Relaxed crystal structures

Sc2OS2 (C2/m), relaxed in r2SCAN:
{"group": "C2/m", "cell": {"a": 11.443, "b": 5.167, "c": 7.139, "beta": 119.16}, "sites": [["Sc", "4i", 0.025, 0, 0.31], ["Sc", "4i", 0.3114, 0, 0.8829], ["O", "4i", 0.1297, 0, 0.6293], ["S", "4i", 0.1763, 0, 0.0999], ["S", "4i", 0.466, 0, 0.7286]]}

Y2OS2 (C2/m), relaxed in r2SCAN:
{"group": "C2/m", "cell": {"a": 12.247, "b": 5.485, "c": 7.722, "beta": 119.78}, "sites": [["Y", "4i", 0.0317, 0, 0.3145], ["Y", "4i", 0.311, 0, 0.887], ["O", "4i", 0.1272, 0, 0.6345], ["S", "4i", 0.1733, 0, 0.0917], ["S", "4i", 0.462, 0, 0.73]]}

Sc2OTe2 (C2/m), relaxed in r2SCAN:
{"group": "C2/m", "cell": {"a": 12.576, "b": 5.823, "c": 7.902, "beta": 122.88}, "sites": [["Sc", "4i", 0.0248, 0, 0.3316], ["Sc", "4i", 0.2987, 0, 0.8756], ["O", "4i", 0.1219, 0, 0.6343], ["Te", "4i", 0.1819, 0, 0.1141], ["Te", "4i", 0.4502, 0, 0.7049]]}

Y2OSe2 (C2/m), relaxed in r2SCAN:
{"group": "C2/m", "cell": {"a": 12.568, "b": 5.728, "c": 7.923, "beta": 121.14}, "sites": [["Y", "4i", 0.0325, 0, 0.321], ["Y", "4i", 0.3085, 0, 0.8848], ["O", "4i", 0.1249, 0, 0.637], ["Se", "4i", 0.1778, 0, 0.1015], ["Se", "4i", 0.4558, 0, 0.7149]]}
